Relaxed structures from a DFT study of AlMe2Cl adsorbed on GaN(0001), with NH2 on three in four of the top Ga atoms and NH3 on the rest

They can include metastable forms and reference structures, such as a clean host or a free molecule. Learned potentials proposed many of the starting structures, and made any amorphous part.

A slab (AlC2ClGa48H42N60), relaxed in r2SCAN+rVV10 with the first 57 atoms held:
154
Lattice="11.0056 0 0 -5.5028 9.5311 0 0 0 33" pbc="T T F"
H 1.828 0.011 5
H -0.904 1.588 5
H 1.828 3.165 5
H 7.331 3.188 5
H 4.598 4.766 5
H 7.33 6.342 5
H 1.827 6.365 5
H -0.904 7.942 5
H 1.828 9.52 5
N 7.339 0.003 6.02
N 4.586 1.588 5.954
N 10.085 1.588 6.02
N 1.836 3.18 6.02
N 7.339 3.174 6.02
N -0.917 4.766 5.954
N 4.582 4.766 6.02
N -3.667 6.357 6.02
N 1.836 6.351 6.02
N -0.921 7.942 6.02
N 4.586 7.943 5.954
N -3.667 9.528 6.02
Ga 3.708 0.068 6.603
Ga 0.917 1.588 6.64
Ga 6.341 1.589 6.604
Ga 3.708 3.109 6.603
Ga -1.795 3.245 6.604
Ga 0.839 4.766 6.603
Ga 6.42 4.766 6.64
Ga -1.795 6.286 6.603
Ga 3.708 6.422 6.603
Ga 0.917 7.943 6.64
Ga 6.342 7.943 6.603
Ga 3.708 9.463 6.604
N 3.668 0 8.56
N 9.171 0 8.56
N 0.917 1.589 8.56
N 6.42 1.589 8.56
N -1.834 3.177 8.56
N 3.668 3.177 8.56
N 0.917 4.766 8.56
N 6.42 4.766 8.56
N -1.834 6.354 8.56
N 3.668 6.354 8.56
N -4.586 7.943 8.56
N 0.917 7.943 8.56
Ga 1.834 0 9.198
Ga 7.337 0 9.198
Ga -0.917 1.589 9.198
Ga 4.586 1.589 9.198
Ga 1.834 3.177 9.198
Ga 7.337 3.177 9.198
Ga -0.917 4.766 9.198
Ga 4.586 4.766 9.198
Ga -3.668 6.354 9.198
Ga 1.834 6.354 9.198
Ga -0.917 7.943 9.198
Ga 4.586 7.943 9.198
N 1.836 0.004 11.139
N -0.912 1.587 11.134
N 4.586 1.589 11.141
N 1.828 3.178 11.142
N 7.336 3.183 11.136
N -0.915 4.765 11.148
N 4.59 4.769 11.14
N 1.832 6.358 11.142
N 7.335 6.351 11.139
N -0.913 7.939 11.146
N 4.586 7.941 11.149
N 1.828 9.526 11.136
Ga 9.164 0.007 11.774
Ga 0.917 1.587 11.8
Ga 6.425 1.591 11.779
Ga 3.666 3.181 11.777
Ga 9.17 3.169 11.781
Ga 0.922 4.77 11.795
Ga 6.42 4.766 11.803
Ga 3.662 6.349 11.786
Ga -1.84 6.352 11.789
Ga -4.576 7.946 11.784
Ga 0.919 7.942 11.807
Ga -1.833 9.53 11.785
N 3.678 0 13.732
N 9.159 0.01 13.709
N 0.918 1.585 13.735
N 6.431 1.591 13.714
N 3.668 3.184 13.712
N 9.172 3.162 13.719
N 0.928 4.782 13.749
N 6.419 4.768 13.741
N -1.848 6.346 13.737
N 3.658 6.349 13.743
N -4.574 7.952 13.729
N 0.922 7.939 13.755
Ga 4.596 1.599 14.295
Ga -0.922 4.754 14.303
Ga 4.583 7.953 14.264
Ga 1.847 0.013 14.403
Ga 7.336 0.003 14.401
Ga -0.911 1.579 14.392
Ga 1.84 3.171 14.386
Ga 7.338 3.181 14.392
Ga 4.589 4.755 14.401
Ga 1.846 6.37 14.417
Ga 7.319 6.355 14.406
Ga -0.92 7.935 14.38
N 4.588 8.025 16.231
N 2.026 0.138 16.297
N 7.226 0.097 16.294
N 10.13 1.384 16.298
N 4.651 1.684 16.282
N 1.704 3.153 16.282
N 7.457 3.246 16.301
N -0.977 4.56 16.291
N 4.616 4.641 16.303
N 7.115 6.389 16.304
N -0.888 7.672 16.253
N 1.666 6.253 16.43
H 4.683 2.69 16.544
H -1.873 4.07 16.522
H 1.454 5.251 16.488
H 0.721 6.699 16.466
H 4.651 9.033 16.497
H 5.5 1.197 16.608
H 1.82 2.175 16.56
H -0.162 3.991 16.573
H 5.358 5.267 16.622
H -1.752 7.283 16.611
H 5.381 7.482 16.587
H 3.802 1.258 16.664
H 9.339 1.847 16.735
H -0.069 1.868 16.681
H 7.376 2.297 16.664
H 6.639 3.718 16.68
H 3.778 5.032 16.721
H 3.749 7.636 16.655
H -2.792 9.02 16.666
H 8.106 0.292 16.758
H 2.469 3.615 16.762
H -0.931 5.459 16.767
H 7.521 5.62 16.825
H -3.616 7.253 16.754
H 1.362 8.81 16.77
H 1.188 0.07 16.862
H -0.575 8.368 16.918
Al 2.067 6.431 18.433
H 4.718 6.461 18.611
H 0.588 4.296 18.874
H 4.075 8.094 18.867
H 2.294 3.904 19.045
C 3.861 7.029 18.985
Cl 0.657 7.978 19.087
C 1.554 4.696 19.198
H 3.836 6.852 20.068
H 1.48 4.841 20.282
